Computed properties of Cs2K3LiF6 (C2)

Cs2K3LiF6 was built from CsNa2F3 (Immm; itself a constructed crystal) by replacing 25% of the Na by Li in an ordered pattern, then replacing Na by K.

The geometry is from r2SCAN (our DFT code, 500 eV cutoff) under symmetry constraints. Single-point runs followed with the hybrid HSE06 (our DFT code). Values from PBEsol (our DFT code) follow a separate relaxation.

Computing times, on virtual CPUs of a shared AMD EPYC server
Method | k-points | One run
r2SCAN (our DFT code) | 5×4×5 | 1.7 min on 1 CPU
PBEsol (our DFT code) | 5×4×5 | 54 s on 1 CPU
r2SCAN+D4 (our DFT code) | 5×4×5 | 49 s on 1 CPU
MS0 (VASP) | 5×4×5 | not given
HISS (our DFT code) | 3×3×3 | 61 s on 1 CPU
HSE06 (our DFT code) | 3×3×3 | 63 s on 1 CPU
HSE06+BSE (VASP) | 4×4×4 | not given
One run is the wall time to compute the 12-atom cell from scratch, at fixed geometry with those k-points, plus any analysis of its bands, orbitals and charges, which differs between methods. The time of a method with +BSE in its name includes its semilocal bands and screening, but not the run whose gap it borrows.

A machine-learned potential finds that this structure, once disturbed, distorts and gains at least 14 meV per atom.

data_Cs2K3LiF6
_symmetry_space_group_name_H-M 'C2'
_symmetry_Int_Tables_number 5
_cell_length_a 6.315
_cell_length_b 12.652
_cell_length_c 6.323
_cell_angle_alpha 90
_cell_angle_beta 103.33
_cell_angle_gamma 90
loop_
_atom_site_label
_atom_site_fract_x
_atom_site_fract_y
_atom_site_fract_z
F1 0 0.9661 0.5
F2 0 0.5014 0
F3 0.2955 0.2207 0.2982
F4 0.253 0.3131 0.7359
Li1 0 0.8097 0.5
K1 0 0.3093 0
K2 0 0.6935 0
K3 0 0.1782 0.5
Cs1 0 0.9807 0
Cs2 0 0.4936 0.5

At 0 K, r2SCAN finds it unstable, with imaginary vibration at the zone centre (down to 124i cm⁻¹).

Property | r2SCAN | HSE06 | PBEsol
Band gap (eV) | 6.04 | 7.28 | 5.36
Formation energy (eV/atom) | −2.861 | n/a | −2.660
Volume per atom (Å³) | 20.48 | n/a | 20.27
Harmonic-mean electron mass (m_e) | 0.593 | n/a | 0.555
Long-wavelength refractive index | 1.44 | n/a | 1.48
Highest TO phonon at Γ (cm⁻¹) | 407 | n/a | 394

In r2SCAN the gap is direct; the valence edge is mainly F p. Local-orbital LDA in the program SIESTA disagrees on the volume per atom, giving 18.13 Å³. Excitons were added by the Bethe-Salpeter equation (HSE06+BSE, in VASP), on r2SCAN bands moved rigidly to the gap of HSE06. In tests, such excitons' binding energies lay 10 to 90% above those of published calculations. The ions are held still. In a polar crystal their screening weakens the real binding, at times severalfold if it is well under 1 eV. The equation's k-mesh and limited bands can put its refractive index 5% off, or 10% near the absorption edge. HSE06's gap is often 1 to 3 eV too narrow in a wide-gap crystal, and about 1 eV in a thin film, which puts the excitons too low by as much, and an index up to 15% too high. In HSE06+BSE, the lowest direct exciton's binding energy is 1.55 eV, the lowest bright exciton's energy is 5.72 eV and the mean refractive index at 589 nm is 1.49. The binding energy counts from the smallest direct gap, and that exciton is bright.